Relaxed structures: I-42d ZnGeP2(110) on Pm-3m LaAlO3(110)

1 cell of ZnGeP2(110) on 2 of LaAlO3(110), with [1-11] along [1-11]; the film is strained by +0.0% and −1.7% in the plane and +0.4% along its normal. The learned potential PET-MAD placed the film on the substrate, for up to three pairs of terminations. DFT then relaxed up to 6 Å on each side of the interface, with the rest of the substrate held and the rest of the film rigid, and the same atoms of each slab alone.

The interface (14 Al, 12 Ge, 14 La, 42 O, 24 P and 12 Zn atoms), relaxed in r2SCAN+rVV10:
118
Lattice="3.7748 5.3384 0 -3.7748 5.3384 0 0 0 56" pbc="T T F"
O -1.887 4.324 7.33
O 1.888 4.324 7.33
O 0.001 2.529 8.23
O 0.001 7.867 8.23
La 0.001 5.275 8.294
La 0.001 10.613 8.294
Al -1.886 2.825 8.403
Al 1.889 2.824 8.403
O -1.886 6.617 9.538
O 1.889 6.617 9.538
O -1.887 3.895 9.855
O 1.887 3.895 9.855
O 0 0.019 11.014
La -0.002 2.647 11.039
Al -1.887 5.342 11.013
Al 1.888 5.342 11.013
O 0 5.357 11.014
La -0.002 7.986 11.039
O -1.887 6.718 12.307
O 1.888 6.718 12.307
O -1.885 4.064 12.422
O 1.89 4.064 12.422
La 0 0 13.69
Al -1.887 2.669 13.69
O 0 2.669 13.69
Al 1.887 2.669 13.69
La 0 5.338 13.69
O 0 8.008 13.69
O -1.887 4.004 15.024
O 1.887 4.004 15.024
O -1.887 6.673 15.024
O 1.887 6.673 15.024
O 0 0 16.359
La 0 2.669 16.359
Al -1.887 5.338 16.359
O 0 5.338 16.359
Al 1.887 5.338 16.359
La 0 8.008 16.359
O -1.887 4.004 17.693
O 1.887 4.004 17.693
O -1.887 6.673 17.693
O 1.887 6.673 17.693
La 0 0 19.028
Al -1.887 2.669 19.028
O 0 2.669 19.028
Al 1.887 2.669 19.028
La 0 5.338 19.028
O 0 8.008 19.028
O -1.893 4.07 20.287
O 1.892 4.057 20.317
O -1.897 6.73 20.442
O 1.897 6.734 20.445
O 0 0.013 21.72
La -0.003 2.659 21.671
Al -1.883 5.321 21.712
Al 1.883 5.331 21.733
O 0 5.374 21.676
La 0.002 8.006 21.667
O -1.852 3.864 22.84
O 1.848 3.906 22.919
O -1.88 6.461 23.289
O 1.879 6.488 23.284
O 0.005 2.586 24.248
Al -1.897 2.728 24.235
Al 1.894 2.697 24.233
O -0.007 8.006 24.16
La -0.015 5.202 24.49
La 0.017 10.568 24.5
O -1.889 4.067 25.47
O 1.893 3.912 25.632
P 0.025 6.882 27.004
P 0.052 1.608 27.104
Ge 1.996 2.915 27.238
Zn -1.908 2.981 27.229
P 1.923 4.358 29.043
Zn 0.037 5.74 29.027
Ge 0.032 0.362 29.061
P -1.855 4.366 29.092
P 0.025 1.677 30.977
Ge -1.85 3.029 30.989
Zn 1.924 3.03 30.986
P 0.05 7.016 31
Zn 0.035 0.362 32.915
P -1.842 4.346 32.899
P 1.909 4.35 32.929
Ge 0.032 5.697 32.915
Zn -1.853 3.03 34.843
Ge 1.923 3.028 34.841
P 0.022 7.018 34.828
P 0.046 1.678 34.859
Ge 0.033 0.359 36.772
P 1.933 4.346 36.756
P -1.866 4.35 36.786
Zn 0.035 5.701 36.772
P 0.022 1.68 38.685
Ge -1.852 3.028 38.698
Zn 1.922 3.03 38.7
P 0.046 7.016 38.716
Zn 0.035 0.362 40.629
P -1.842 4.346 40.613
P 1.909 4.35 40.643
Ge 0.032 5.697 40.629
P 0.022 7.018 42.542
P 0.046 1.678 42.573
Zn -1.853 3.03 42.557
Ge 1.923 3.028 42.554
Ge 0.047 0.354 44.475
P -1.866 4.32 44.498
P 1.938 4.339 44.492
Zn 0.024 5.686 44.466
P 0.045 1.688 46.376
Ge -1.868 2.995 46.439
P 0.01 7.009 46.43
Zn 1.922 3.091 46.536
Ge 0.133 5.289 47.953
Zn 3.737 5.343 47.96
P -1.815 4.184 48.439
P 1.897 4.19 48.687

The strained slab of I-42d ZnGeP2(110) alone (12 Ge, 24 P and 12 Zn atoms), relaxed in r2SCAN+rVV10:
48
Lattice="3.7748 5.3384 0 -3.7748 5.3384 0 0 0 35.84" pbc="T T F"
P 0.009 6.867 6.955
P 0.075 1.507 7.227
Ge -1.748 7.95 7.726
Zn 1.858 7.999 7.71
Zn 0.001 5.775 9.117
Ge 0.011 0.326 9.222
P 1.876 4.353 9.215
P -1.856 4.354 9.278
P 0.013 1.65 11.152
Ge -1.845 3.025 11.186
Zn 1.898 3.02 11.186
P 0.045 7.014 11.161
Zn 0.028 0.365 13.1
P -1.849 4.348 13.084
P 1.902 4.353 13.114
Ge 0.026 5.7 13.1
P 0.04 1.68 15.044
Zn -1.86 3.033 15.028
Ge 1.916 3.031 15.026
P 0.016 7.021 15.013
P 1.926 4.348 16.941
Ge 0.026 0.362 16.957
P -1.873 4.353 16.971
Zn 0.028 5.703 16.956
P 0.016 1.683 18.87
Ge -1.859 3.031 18.882
Zn 1.915 3.033 18.885
P 0.04 7.019 18.901
Zn 0.028 0.365 20.813
P -1.849 4.348 20.797
P 1.902 4.353 20.827
Ge 0.026 5.7 20.813
Zn -1.86 3.033 22.741
Ge 1.916 3.031 22.739
P 0.016 7.021 22.726
P 0.04 1.68 22.758
Ge 0.04 0.357 24.659
P -1.873 4.323 24.682
P 1.931 4.341 24.677
Zn 0.017 5.689 24.651
P 0.039 1.691 26.561
Ge -1.874 2.998 26.623
P 0.004 7.012 26.615
Zn 1.915 3.094 26.721
Ge 0.126 5.291 28.137
Zn 3.731 5.346 28.145
P -1.822 4.187 28.624
P 1.89 4.193 28.872
